Relaxed structures: amorphous SiO2/HfO2 with an oxide layer of 75% Cs and 25% Rb

Each slab has the added oxide between SiO2 below and HfO2 above. Learned potentials melted, quenched and relaxed it. DFT then relaxed only its middle, for up to 12 steps.

A slab (Cs6Hf24O100Rb2Si24), relaxed in r2SCAN:
156
Lattice="10.5 0 0 0 10.5 0 0 0 31" pbc="T T F"
O 8.882 0.385 5.382
O 0.942 1.291 5.475
O 3.593 0.827 5.609
O 0.524 9.231 5.604
O 6.196 0.616 5.694
O 0.556 6.672 5.836
Si 10.387 0.167 5.962
O 2.601 3.229 6.117
Si 7.65 1.052 6.227
Si 2.325 1.642 6.218
O 7.774 2.646 6.175
O 9.667 4.363 6.333
O 2.803 8.039 6.341
O 5.389 7.23 6.524
Si 1.197 8.036 6.457
Si 4.857 0.524 6.592
O 7.023 5.058 6.598
O 4.294 5.002 6.928
Si 0.125 5.529 6.902
Si 8.195 3.984 6.954
Si 5.708 5.776 7.185
Si 4.173 8.086 7.201
Si 2.924 4.26 7.332
O 4.696 9.592 7.294
O 10.269 0.291 7.572
O 1.544 5.079 7.562
O 7.701 0.554 7.779
O 2.305 1.253 7.821
O 4.858 1.587 7.85
O 9.619 6.216 7.996
O 0.794 8.129 8.054
O 8.791 8.791 8.476
Si 8.999 10.402 8.482
O 8.339 3.732 8.55
Si 3.509 1.893 8.728
O 3.242 3.494 8.737
O 3.883 7.493 8.695
Si 9.894 7.629 8.733
O 5.988 5.991 8.773
Si 4.905 6.708 9.801
O 9.318 0.552 9.897
Rb 5.864 10.084 9.988
Si 8.652 3.934 10.136
O 3.525 1.251 10.188
O 9.901 7.359 10.317
O 10.236 3.979 10.526
O 4.149 5.433 10.463
O 8.08 5.368 10.734
O 8.056 2.597 10.93
O 5.388 7.739 10.856
Si 8.781 1.137 11.313
Si 8.927 6.641 11.426
O 1.892 5.103 11.51
Si 3.453 1.673 11.781
Si 3.489 4.856 11.823
O 7.835 10.456 11.85
O 3.861 3.227 11.881
Si 0.426 4.607 11.888
O 8.038 7.743 12.171
Cs 2.862 8.328 12.324
O 4.476 0.608 12.437
O 1.984 1.44 12.373
O 9.937 1.36 12.361
O 9.976 5.846 12.403
Si 7.834 9.211 13.002
O 0.519 3.554 13.096
O 3.956 5.493 13.177
Si 0.67 1.914 13.267
Cs 6.637 4.185 13.28
O 6.243 9.379 13.427
Si 5.406 0.259 13.794
O 6.176 1.564 14.207
O 8.872 9.349 14.151
O 0.712 1.521 14.769
O 4.327 10.205 14.905
Rb 3.282 3.111 15.269
Cs 4.885 6.89 15.484
Cs 8.335 1.184 15.938
Cs 0.693 9.538 16.329
Si 4.318 10.245 16.558
O 3.471 1.029 17.032
O 2.774 5.078 16.969
O 3.513 8.911 17.015
O 5.814 10.236 17.201
Cs 0.009 4.726 17.252
O 4.585 3.297 18.266
O 4.618 6.69 18.336
Hf 3.416 4.996 18.745
O 7.598 4.985 18.911
Hf 3.386 1.643 18.969
O 7.692 1.555 18.959
Hf 3.395 8.336 19.001
O 7.678 8.399 18.991
O 2.042 3.202 19.093
O 2.045 6.79 19.117
O 2.321 10.223 19.162
Hf 6.499 10.217 19.165
Hf 6.286 3.272 19.388
Hf 6.339 6.665 19.401
O 5.238 1.29 19.683
O 5.229 8.721 19.711
O 9.787 3.264 20.049
O 9.833 10.229 19.993
O 5.35 4.966 20.051
O 9.782 6.696 20.07
Hf 8.893 1.469 20.702
Hf 8.9 8.494 20.706
Hf 8.885 4.974 20.75
O 2.759 4.985 20.91
O 2.815 1.532 20.974
Hf 1.293 3.251 21.008
Hf 1.288 6.712 21.014
O 2.817 8.438 20.993
Hf 1.335 10.233 20.974
O 7.359 3.205 21.115
O 7.364 6.739 21.131
O 7.417 10.241 21.051
O 0.334 1.475 21.481
O 0.338 8.493 21.488
O 0.293 4.975 21.567
O 4.814 3.216 22.27
O 4.815 6.751 22.268
O 4.811 10.234 22.315
O 8.289 1.471 22.719
O 8.27 4.972 22.719
O 8.284 8.492 22.715
Hf 3.848 1.481 22.83
Hf 3.833 4.984 22.766
Hf 3.849 8.485 22.837
O 2.322 10.233 22.84
O 2.333 3.246 22.851
O 2.333 6.72 22.856
Hf 6.755 3.233 23.118
Hf 6.754 6.736 23.118
Hf 6.755 10.234 23.121
O 5.864 1.484 23.743
O 5.866 4.984 23.736
O 5.864 8.484 23.745
O 10.34 3.224 23.775
O 10.339 6.729 23.777
O 10.338 10.228 23.786
Hf 9.276 1.482 24.491
Hf 9.278 4.982 24.478
Hf 9.276 8.482 24.487
O 2.917 1.48 24.664
Hf 1.59 3.229 24.711
O 2.919 4.984 24.663
Hf 1.591 6.731 24.713
O 2.921 8.482 24.674
Hf 1.591 10.228 24.716
O 8.062 3.232 24.837
O 8.06 6.726 24.833
O 8.06 10.228 24.844
O 0.551 1.482 25.56
O 0.551 4.977 25.551
O 0.55 8.476 25.558

A slab (Cs6Hf24O100Rb2Si24), relaxed in r2SCAN:
156
Lattice="10.5 0 0 0 10.5 0 0 0 30" pbc="T T F"
O 8.595 2.858 5.09
O 0.786 3.398 5.267
O 10.207 0.818 5.355
O 5.875 2.416 5.412
O 2.65 5.409 5.429
O 3.262 2.797 5.565
O 3.583 8.041 5.639
O 1.741 9.798 5.631
Si 10.053 2.413 5.693
O 4.184 0.282 5.851
Si 7.246 3.088 5.992
Si 2.167 3.931 5.97
O 9.866 8.601 6.049
Si 4.482 1.883 6.096
O 5.073 6.066 6.203
Si 3.532 6.531 6.243
O 7.477 7.368 6.24
Si 3.209 9.513 6.226
Si 0.245 10.005 6.165
O 7.181 4.684 6.274
Si 6.567 6.095 6.777
Si 8.673 8.107 7.073
O 10.048 2.59 7.303
O 7.49 2.323 7.401
O 2.063 4.099 7.604
O 4.572 2.184 7.685
O 2.935 6.519 7.763
O 3.147 9.309 7.829
O 0.291 10.341 7.755
O 8.343 9.506 7.868
Si 8.811 2.454 8.323
O 8.938 7.068 8.342
O 6.499 6.269 8.398
Si 2.335 5.307 8.675
Si 9.527 10.202 8.765
O 8.983 1.122 9.229
Si 4.673 2.339 9.296
Si 7.666 6.71 9.385
Si 3.399 9.871 9.37
O 8.766 3.531 9.474
O 4.045 0.849 9.584
O 1.041 5.667 9.571
O 3.512 4.87 9.73
O 6.189 2.913 9.887
O 1.926 9.829 10.016
O 9.911 9.386 10.108
O 7.597 5.398 10.293
Si 7.469 3.804 10.427
O 4.351 9.026 10.397
O 7.06 7.723 10.495
Si 0.788 9.208 10.963
Si 0.898 6.039 11.164
O 0.983 7.645 11.323
Si 3.761 4.887 11.358
O 5.013 5.94 11.633
O 9.972 5.539 11.736
Si 6.289 7.033 11.824
O 4.035 3.361 11.888
O 2.257 5.412 11.905
O 7.864 3.737 11.996
Si 4.607 9.51 11.969
O 4.987 0.604 12.149
Cs 0.041 2.463 12.348
O 0.779 10.041 12.346
O 5.677 8.387 12.519
Si 8.601 5.112 12.71
O 7.461 6.329 12.726
O 3.242 9.274 12.829
O 2.642 1.34 12.907
Si 4.192 1.942 12.876
Si 2.091 10.345 13.367
O 9.196 4.657 14.07
O 4.792 2.335 14.254
Rb 1.245 7.32 14.61
O 1.687 10.163 14.857
Cs 7.213 2.452 15.926
Cs 4.769 8.406 16.072
Cs 3.825 4.87 16.529
Rb 3.688 1.08 16.625
Cs 8.981 5.957 16.652
Cs 9.259 9.817 16.709
O 6.241 6.495 17.14
O 1.363 6.685 17.076
O 6.378 10.375 17.076
O 7.675 8.427 18.824
O 2.382 1.438 18.945
O 7.658 1.602 18.893
O 2.402 4.771 18.914
O 7.659 4.807 18.904
O 2.431 8.654 18.887
O 10.413 1.406 18.974
O 5.127 1.606 18.963
O 10.412 4.873 18.974
Hf 1.228 6.726 19.037
O 5.149 8.459 18.959
O 10.416 8.529 18.984
O 5.135 4.83 19.052
Hf 6.394 6.702 19.13
Hf 6.443 10.207 19.072
Hf 1.202 3.177 19.45
Hf 6.474 3.208 19.504
Hf 1.234 10.21 19.488
Hf 3.82 1.446 20.518
Hf 9.005 1.437 20.479
Hf 3.754 4.958 20.505
Hf 9.048 4.975 20.488
O 2.668 6.719 20.52
Hf 9.005 8.408 20.456
Hf 3.81 8.464 20.469
O 7.889 6.674 20.624
O 7.928 10.203 20.578
O 2.63 3.167 20.847
O 7.907 3.199 20.896
O 5.141 6.7 20.917
O 10.406 6.688 20.892
O 2.642 10.224 20.883
O 5.167 10.242 20.871
O 5.143 3.172 21.034
O 10.415 3.181 20.977
O 10.408 10.208 21.005
O 4.005 1.447 22.634
O 9.255 1.453 22.628
O 4.001 4.951 22.632
O 9.25 4.952 22.63
O 9.253 8.444 22.632
O 4.003 8.451 22.635
O 1.28 1.446 22.83
O 6.532 1.447 22.821
O 1.278 4.947 22.835
O 6.528 4.947 22.822
O 1.28 8.441 22.833
O 6.53 8.448 22.823
Hf 0.166 3.196 23.116
Hf 5.414 3.196 23.113
Hf 0.164 6.694 23.122
Hf 5.414 6.697 23.112
Hf 0.167 10.194 23.115
Hf 5.414 10.197 23.116
Hf 2.751 1.444 24.22
Hf 8.002 1.447 24.212
Hf 2.752 4.945 24.221
Hf 7.998 4.946 24.213
Hf 2.752 8.443 24.222
Hf 7.999 8.446 24.214
O 1.603 3.195 24.646
O 4.045 3.196 24.586
O 6.851 3.197 24.639
O 9.293 3.199 24.585
O 4.048 6.697 24.589
O 6.852 6.697 24.638
O 9.293 6.696 24.593
O 1.603 10.193 24.645
O 4.045 10.199 24.592
O 6.853 10.197 24.64
O 9.293 10.2 24.582
O 1.605 6.694 24.653

A slab (Cs6Hf24O100Rb2Si24), relaxed in r2SCAN:
156
Lattice="10.5 0 0 0 10.5 0 0 0 30" pbc="T T F"
O 2.804 2.815 5.199
O 8.186 3.61 5.181
O 5.684 2.677 5.347
O 4.209 0.537 5.41
O 9.304 6.249 5.437
O 0.268 4.088 5.521
O 7.726 0.898 5.565
O 0.856 7.983 5.622
Si 4.201 2.12 5.772
O 6.186 9.282 5.843
Si 7.235 2.443 5.855
Si 9.264 4.665 5.854
O 3.549 8.567 5.93
O 8.827 8.846 5.864
Si 1.425 3.113 6.091
Si 9.853 7.605 6.173
Si 4.667 9.713 6.231
Si 7.643 9.903 6.256
O 0.707 1.694 6.485
Si 2.077 8.446 6.606
O 1.689 9.894 7.21
O 4.124 2.274 7.378
O 8.797 4.752 7.409
O 7.365 2.613 7.478
O 1.978 3.761 7.476
Si 0.971 0.713 7.768
O 2.145 7.383 7.838
O 10.065 7.369 7.8
O 4.688 10.034 7.82
O 7.71 10.076 7.867
Si 2.926 2.761 8.345
Si 7.881 3.848 8.395
O 10.11 0.345 8.531
O 5.24 7.392 8.628
O 1.993 1.491 8.775
O 6.628 4.931 8.818
Si 0.854 7.152 8.803
Si 5.019 8.983 9.013
Si 8.727 10.262 9.124
O 3.581 3.347 9.628
Si 5.764 6.099 9.553
O 0.747 5.82 9.699
O 8.512 3.327 9.763
O 1.143 8.356 9.937
O 8.953 8.842 9.862
O 3.805 9.312 10.039
O 6.303 9.324 9.982
O 8.27 0.786 10.278
O 4.458 5.583 10.372
O 6.611 6.816 10.761
Si 8.079 2.251 10.917
Si 3.53 4.348 10.865
O 6.491 2.368 11.233
Si 6.494 8.341 11.268
O 2.116 4.726 11.44
Si 0.663 5.719 11.405
O 9.673 6.746 11.388
Si 9.248 8.273 11.356
Si 1.349 8.472 11.553
Si 4.017 9.744 11.583
O 4.478 0.764 11.923
O 4.24 3.466 12.037
O 10.444 9.139 12.092
O 8.983 2.474 12.217
O 1.549 6.985 12.158
O 7.827 8.591 12.157
O 5.159 8.687 12.176
O 2.535 9.427 12.178
Si 5.255 2.218 12.261
O 10.415 4.611 12.368
Si 9.356 3.739 13.262
Cs 1.754 1.802 13.431
O 5.63 2.307 13.792
O 8.11 4.477 13.907
Cs 4.297 6.094 13.864
Cs 6.502 10.047 14.505
O 10.083 3.079 14.582
Rb 8.05 6.895 15.037
O 3.915 1.447 15.783
Hf 5.517 2.736 15.791
O 4.403 8.271 15.787
O 7.396 1.81 15.924
Hf 8.73 3.733 16.08
O 6.827 4.384 16.232
O 4.375 4.314 16.343
Cs 1.388 8.487 16.306
O 9.603 5.358 16.514
Cs 1.605 4.138 16.992
O 6.611 6.989 17.441
O 6.458 9.862 17.417
Hf 5.141 8.376 17.498
O 1.575 0.768 17.574
Hf 3.499 1.085 17.645
Hf 5.675 5.261 17.656
Hf 7.552 1.049 17.788
O 5.5 1.996 17.837
O 8.738 2.857 17.968
O 9.19 10.47 18.204
O 4.165 6.522 18.453
O 3.876 9.766 18.463
O 3.373 2.657 19.002
Hf 0.38 0.39 19.222
O 6.297 4.312 19.218
Cs 9.483 6.593 19.192
O 0.462 2.593 19.37
O 1.321 9.123 19.594
O 7.168 1.684 19.777
Hf 5.37 2.616 19.862
O 1.849 5.037 19.974
Hf 9.003 2.754 20.088
Hf 3.459 6.038 20.31
Rb 6.963 9.362 20.297
Hf 3.063 9.773 20.393
Hf 2.054 2.999 20.493
O 1.945 0.945 20.58
O 4.568 0.871 20.779
O 9.648 0.965 20.821
O 4.284 4.298 20.848
O 4.082 7.986 20.809
O 9.565 4.394 20.889
O 3.063 2.691 22.465
O 8.314 2.7 22.468
O 3.069 6.197 22.464
O 8.317 6.196 22.469
O 3.067 9.703 22.468
O 8.318 9.696 22.469
O 0.342 2.697 22.664
O 5.592 2.695 22.662
O 0.345 6.195 22.658
O 5.595 6.197 22.665
O 0.344 9.696 22.666
O 5.596 9.697 22.659
Hf 4.481 4.446 22.948
Hf 4.482 7.948 22.95
Hf 4.478 0.945 22.952
Hf 9.73 0.946 22.952
Hf 9.728 4.446 22.952
Hf 9.73 7.945 22.953
Hf 1.816 6.194 24.047
Hf 1.815 2.695 24.051
Hf 7.063 2.695 24.052
Hf 7.067 6.195 24.055
Hf 1.816 9.696 24.053
Hf 7.065 9.696 24.052
O 3.109 0.947 24.428
O 8.357 0.948 24.423
O 3.111 4.445 24.418
O 8.36 4.448 24.427
O 3.11 7.948 24.419
O 8.361 7.946 24.425
O 0.667 0.947 24.48
O 5.916 0.945 24.478
O 0.669 4.449 24.477
O 5.918 4.446 24.477
O 0.669 7.943 24.478
O 5.919 7.949 24.48

A slab (Cs6Hf24O100Rb2Si24), relaxed in r2SCAN:
156
Lattice="10.5 0 0 0 10.5 0 0 0 30" pbc="T T F"
O 7.322 1.73 5.15
O 6.641 9.567 5.23
O 9.236 10.458 5.259
O 7.495 7.1 5.416
O 0.609 8.67 5.375
O 7.77 4.581 5.468
O 1.306 0.767 5.619
Si 7.697 0.242 5.703
O 10.034 6.24 5.682
O 4.83 7.526 5.818
O 2.22 6.694 5.876
Si 0.179 10.134 5.913
Si 6.352 8.117 5.962
O 3.028 2.708 6.089
Si 7.357 3.101 6.057
Si 8.454 5.959 6.058
O 4.219 4.967 6.178
Si 0.727 7.261 6.176
Si 3.73 6.478 6.442
O 5.844 3.1 6.674
Si 1.938 1.7 6.791
Si 4.263 3.494 6.845
O 8.655 2.882 6.985
O 7.672 0.173 7.337
O 6.643 8.289 7.545
O 0.143 10.117 7.544
O 0.671 2.4 7.592
O 8.443 6.073 7.691
O 0.541 7.594 7.776
O 2.887 0.908 7.877
O 3.634 6.554 8.04
Si 9.725 2.888 8.173
Si 7.491 9.409 8.346
O 3.903 3.24 8.437
Si 0.024 8.908 8.624
O 10.012 4.357 8.807
O 8.906 8.817 8.873
Si 9.057 5.604 9.089
Si 3.422 1.87 9.196
O 9.063 2.045 9.413
Si 3.519 6.492 9.595
O 6.551 9.724 9.588
O 2.486 5.273 9.82
O 4.472 0.912 9.939
O 7.792 5.283 10.049
O 10.083 6.451 10.031
O 0.754 9.11 10.025
O 4.956 6.13 10.256
O 2.959 7.822 10.298
O 2.565 2.652 10.427
Si 5.783 0.193 10.602
O 6.806 1.422 10.875
Si 8.425 1.807 10.929
Si 2.481 4.189 11.002
Si 1.733 8.445 11.148
Si 0.099 5.93 11.492
Si 7.899 4.833 11.601
O 8.292 3.291 11.688
O 1.018 4.563 11.7
O 9.236 0.829 11.823
Si 4.984 5.792 11.838
O 5.344 9.787 11.862
O 3.758 4.64 12.006
O 0.949 7.226 11.979
O 2.162 9.544 12.183
O 6.435 5.143 12.267
O 9.175 5.653 12.3
O 4.727 7.145 12.664
Si 5.244 8.694 13.131
Rb 9.352 9.052 13.074
Cs 5.293 2.325 13.501
O 2.725 1.078 13.81
Si 2.511 10.009 13.768
Cs 10.406 2.413 13.911
O 6.626 8.566 13.878
O 4.006 9.236 14.045
O 1.416 9.391 14.752
O 7.322 2.906 15.519
Cs 7.43 6.281 15.816
Cs 6.915 0.001 16.008
Cs 2.38 6.96 15.956
Cs 2.391 1.565 16.597
O 9.587 4.606 16.907
Hf 8.313 3.096 17.152
O 9.405 1.447 17.329
Rb 10.146 8.85 17.68
O 8.764 6.682 18.496
O 6.684 3.096 18.595
O 1.08 6.663 18.614
O 3.712 7.044 18.731
O 3.872 10.473 18.744
O 1.101 0.201 18.803
O 1.2 3.317 18.781
O 4.062 3.53 18.804
O 6.162 7.006 18.83
O 6.351 10.447 18.849
Hf 10.119 5.296 18.899
O 9.183 3.449 19.111
Hf 10.395 1.763 19.17
Hf 5.028 1.69 19.277
Hf 4.836 5.363 19.294
Hf 4.907 8.717 19.284
O 8.683 8.803 20.121
Hf 7.725 7.014 20.193
Hf 2.12 7.015 20.294
O 8.761 1.454 20.394
Hf 2.372 3.501 20.387
Hf 7.686 3.459 20.433
Hf 2.284 10.408 20.374
Hf 7.59 10.347 20.462
O 3.496 1.722 20.559
O 3.446 5.309 20.641
O 8.72 5.282 20.599
O 3.5 8.71 20.627
O 6.184 5.048 20.729
O 0.939 5.18 20.776
O 1.039 8.706 20.833
O 1.005 1.744 20.907
O 6.209 1.765 20.861
O 6.182 8.695 20.856
O 2.107 3.443 22.507
O 7.355 3.448 22.5
O 2.109 6.949 22.506
O 7.357 6.945 22.498
O 2.108 10.445 22.51
O 7.357 10.446 22.5
O 4.826 3.446 22.692
O 10.081 3.448 22.7
O 4.831 6.947 22.7
O 10.079 6.949 22.695
O 4.83 10.449 22.693
O 10.082 10.446 22.7
Hf 0.698 1.697 22.992
Hf 5.946 1.698 22.979
Hf 0.694 5.2 22.985
Hf 5.943 5.196 22.982
Hf 0.698 8.697 22.991
Hf 5.946 8.698 22.98
Hf 3.36 3.445 24.09
Hf 8.607 3.446 24.086
Hf 3.36 6.946 24.09
Hf 8.607 6.946 24.085
Hf 3.364 10.446 24.091
Hf 8.61 10.445 24.086
O 2.065 1.698 24.468
O 4.509 1.697 24.509
O 7.314 1.699 24.453
O 9.755 1.696 24.513
O 2.062 5.201 24.458
O 4.504 5.193 24.51
O 7.31 5.197 24.457
O 9.752 5.199 24.509
O 2.068 8.696 24.465
O 4.51 8.7 24.509
O 7.314 8.698 24.454
O 9.756 8.694 24.513

A slab (Cs6Hf24O100Rb2Si24), relaxed in r2SCAN:
156
Lattice="10.5 0 0 0 10.5 0 0 0 30" pbc="T T F"
O 2.17 0.05 5.242
O 9.89 1.242 5.202
O 4.675 0.869 5.267
O 7.197 1.579 5.444
O 4.207 8.718 5.604
O 5.341 3.475 5.723
Si 0.76 0.581 5.895
Si 3.661 10.243 5.872
Si 5.706 1.906 5.987
O 4.379 6.017 5.981
O 2.787 3.875 6.084
Si 8.631 1.666 6.195
Si 4.265 4.461 6.436
Si 4.683 7.5 6.594
O 0.191 9.733 6.601
O 1.183 1.843 6.82
O 8.65 3.185 6.784
O 0.354 4.46 6.752
O 6.298 7.531 6.856
Si 1.56 3.396 7.031
O 8.454 5.859 7.159
O 8.646 0.603 7.437
Si 9.352 4.511 7.388
O 3.704 10.429 7.497
O 5.608 1.663 7.604
Si 7.62 7.162 7.743
O 8.622 8.437 7.74
Si 9.533 9.768 7.744
O 3.813 7.754 7.95
O 4.452 4.374 8.061
Si 4.726 0.668 8.527
O 2.054 3.38 8.577
O 9.582 4.357 8.984
Si 3.189 4.415 9.134
O 1.541 8.315 9.097
O 2.557 5.901 9.213
Si 2.893 7.467 9.2
O 10.132 10.022 9.216
O 7.125 6.856 9.274
O 5.48 9.962 9.3
O 3.904 1.49 9.644
Cs 6.681 3.322 9.964
Si 0.828 9.384 10.087
O 3.782 8.039 10.43
O 1.853 0.057 10.523
O 3.646 4.049 10.626
Si 10.165 4.508 10.566
Si 4.933 9.174 10.634
O 10.452 6.088 10.759
Si 7.092 7.126 10.912
Si 3.165 0.871 10.973
O 1.08 3.784 10.987
O 6.194 8.454 11.255
O 8.518 7.618 11.416
O 0.317 8.645 11.4
O 9.065 3.874 11.522
O 6.505 5.826 11.647
O 4.254 10.312 11.594
Si 2.505 3.63 11.744
Si 10.039 7.236 11.865
O 2.784 2.03 12.007
O 7.208 2.213 12.396
Si 8.361 3.171 12.927
O 2.667 4.472 13.082
Cs 8.049 10.154 13.18
Si 6.535 5.635 13.354
O 10.326 6.981 13.365
Cs 2.605 8.197 13.357
O 7.758 4.571 13.645
O 5.182 4.758 13.723
O 9.404 2.504 13.927
O 6.676 7.036 14.03
Si 3.701 4.815 14.385
Rb 0.418 4.622 14.901
O 3.312 6.202 15.03
O 3.386 3.619 15.435
Cs 0.793 0.778 15.759
Cs 4.495 0.245 15.852
Cs 8.759 7.403 16.026
O 2.532 8.745 15.986
Rb 7.268 3.243 16.124
O 1.115 6.027 16.991
Hf 2.813 7.109 16.953
Si 3.476 3.689 17.142
O 4.699 2.667 17.396
O 4.013 5.176 17.598
O 2.019 3.2 17.65
O 4.338 7.659 18.45
O 1.757 0.48 18.575
O 6.981 0.474 18.585
O 6.881 7.541 18.596
O 1.771 7.861 18.596
O 4.496 0.325 18.692
O 9.801 0.6 18.67
O 6.653 4.055 18.693
O 9.911 4.095 18.72
O 9.735 7.666 18.747
Hf 0.464 5.96 18.939
Hf 5.675 5.886 19.018
Hf 5.754 2.095 19.088
Hf 0.694 2.276 19.097
Hf 5.767 9.273 19.155
Hf 0.592 9.401 19.202
O 1.95 5.89 20.146
Hf 8.427 0.58 20.213
Hf 8.394 4.069 20.227
Hf 3.131 0.589 20.255
Hf 3.087 7.517 20.288
Hf 8.346 7.533 20.263
O 7.326 2.3 20.393
O 7.251 5.801 20.381
O 1.955 2.184 20.478
O 7.263 9.306 20.485
O 4.616 2.068 20.637
O 4.621 6.106 20.612
O 1.977 9.339 20.619
O 9.775 2.313 20.652
O 9.71 5.849 20.66
O 4.542 9.22 20.706
O 9.751 9.364 20.708
O 3.355 0.565 22.362
O 8.606 0.562 22.355
O 3.364 4.058 22.361
O 8.615 4.051 22.357
O 3.357 7.567 22.365
O 8.609 7.561 22.357
O 0.643 4.059 22.549
O 5.892 4.06 22.549
O 0.633 0.562 22.556
O 5.883 0.561 22.557
O 0.635 7.561 22.556
O 5.884 7.562 22.558
Hf 4.771 2.312 22.844
Hf 10.021 2.311 22.841
Hf 4.775 5.809 22.845
Hf 10.026 5.807 22.84
Hf 4.769 9.313 22.85
Hf 10.02 9.312 22.842
Hf 2.104 0.563 23.946
Hf 7.356 0.56 23.942
Hf 2.108 4.059 23.943
Hf 7.36 4.056 23.94
Hf 2.106 7.561 23.947
Hf 7.359 7.559 23.942
O 3.399 2.312 24.318
O 8.649 2.306 24.315
O 3.403 5.81 24.314
O 8.654 5.806 24.308
O 3.398 9.317 24.322
O 8.65 9.311 24.312
O 0.957 2.315 24.371
O 6.209 2.313 24.37
O 0.962 5.809 24.369
O 6.215 5.808 24.37
O 0.957 9.312 24.369
O 6.21 9.311 24.372

A slab (Cs6Hf24O100Rb2Si24), relaxed in r2SCAN:
156
Lattice="10.5 0 0 0 10.5 0 0 0 30" pbc="T T F"
O 2.688 8.373 5.104
O 5.634 8.903 5.143
O 8.114 7.74 5.201
O 8.917 5.226 5.436
O 0.233 7.231 5.425
O 9.83 2.774 5.648
O 2.514 5.866 5.774
Si 4.132 8.754 5.806
O 1.936 1.716 5.924
O 7.098 3.295 5.852
Si 9.237 6.753 5.864
Si 7.04 8.724 5.948
Si 1.753 7.309 5.951
O 4.581 2.198 6.113
Si 8.638 3.799 6.149
O 4.945 4.82 6.094
O 7.721 10.191 6.167
O 3.812 10.216 6.413
O 10.269 0.332 6.52
Si 0.407 1.832 6.475
Si 5.612 3.394 6.517
Si 3.354 1.25 6.625
Si 3.883 5.871 6.669
O 4.424 7.41 6.694
Si 8.854 0.055 7.279
O 9.16 6.843 7.487
O 6.888 8.104 7.469
O 1.863 7.658 7.571
O 8.757 3.938 7.776
O 0.353 2.418 8.014
O 8.46 1.379 8.129
O 5.71 3.415 8.122
O 3.043 1.366 8.193
O 3.432 5.638 8.224
Si 8.254 7.881 8.341
O 9.001 9.326 8.324
Si 9.342 2.672 8.607
Si 2.546 6.866 8.849
Si 3.404 1.151 9.726
O 3.568 7.823 9.665
Si 5.536 3.446 9.787
O 7.831 7.623 9.836
O 1.438 6.375 9.93
O 4.303 10.321 9.987
O 4.27 2.416 10.175
O 9.571 2.842 10.177
O 8.546 5.25 10.36
O 6.839 2.616 10.462
O 2.051 1.019 10.646
O 5.275 4.769 10.579
Si 3.959 8.932 10.74
Si 8.42 6.717 10.99
Si 9.363 4.102 11.135
Si 0.837 6.265 11.442
O 9.915 7.128 11.497
O 0.288 4.694 11.596
O 5.284 8.543 11.633
O 2.658 9.242 11.714
Si 1.615 0.054 11.93
O 0.008 10.171 11.88
Si 7.319 2.487 12.013
O 8.319 1.221 12.238
O 7.365 6.843 12.22
Cs 2.763 3.516 12.337
O 7.919 9.261 12.252
O 8.438 3.701 12.398
Si 6.64 8.308 12.569
O 1.738 6.531 12.701
Si 9.072 10.365 12.713
O 6.195 2.597 13.125
Rb 5.552 5.221 13.176
O 2.012 0.727 13.312
Rb 4.769 0.483 13.445
O 6.14 8.278 14.072
O 9.316 10.269 14.292
Cs 9.686 7.305 14.38
Cs 3.179 8.071 14.456
Cs 8.055 2.327 15.252
Cs 1.202 0.95 15.904
O 4.189 0.672 16.141
Cs 6.744 9.122 16.63
O 7.268 5.018 16.693
O 3.719 5.871 16.849
O 4.622 3.189 17.189
Si 4.652 1.536 17.366
O 0.21 5.82 17.407
O 6.274 1.316 17.706
Hf 5.397 4.935 17.668
Hf 8.696 5.557 17.972
Hf 2.143 5.745 18.064
O 6.958 6.387 18.735
O 3.849 1.028 18.759
O 2.063 3.943 18.798
O 8.725 3.825 18.925
O 8.739 0.658 19.101
O 4.253 5.607 19.296
Hf 7.156 1.874 19.355
O 9.251 7.162 19.442
O 6.049 3.671 19.466
O 1.995 7.147 19.596
O 5.534 8.329 20.036
Hf 7.257 7.324 20.479
Hf 4.102 0.486 20.626
O 5.958 0.9 20.551
Hf 1.76 3.653 20.666
Hf 3.994 7.339 20.693
Hf 0.238 7.364 20.674
O 0.415 9.324 20.653
Hf 9.554 0.216 20.798
O 0.274 2.37 20.764
Hf 9.261 3.91 20.85
O 0.398 5.171 20.825
Hf 4.922 4.426 20.896
O 3.252 2.301 21.246
O 8.226 2.185 21.29
O 8.238 5.605 21.338
O 5.731 6.092 21.319
O 8.239 9.119 21.268
O 3.247 9.177 21.258
O 3.062 5.363 21.377
O 4.335 0.39 22.937
O 9.584 0.392 22.936
O 4.33 3.9 22.934
O 9.581 3.893 22.937
O 4.336 7.393 22.934
O 9.585 7.395 22.934
O 1.808 0.394 23.132
O 7.059 0.393 23.128
O 1.805 3.893 23.132
O 7.055 3.894 23.131
O 1.811 7.396 23.126
O 7.06 7.395 23.133
Hf 2.921 2.144 23.421
Hf 8.173 2.144 23.42
Hf 2.924 5.645 23.418
Hf 8.172 5.644 23.42
Hf 2.928 9.145 23.42
Hf 8.177 9.144 23.421
Hf 0.339 0.392 24.52
Hf 5.592 0.392 24.518
Hf 0.335 3.893 24.52
Hf 5.585 3.894 24.518
Hf 0.342 7.394 24.516
Hf 5.589 7.394 24.52
O 1.485 2.143 24.947
O 4.295 2.149 24.889
O 6.735 2.142 24.943
O 9.544 2.145 24.893
O 1.486 5.644 24.941
O 4.292 5.647 24.895
O 6.734 5.643 24.945
O 9.545 5.647 24.891
O 1.492 9.142 24.943
O 4.301 9.143 24.894
O 6.742 9.145 24.946
O 9.551 9.145 24.894
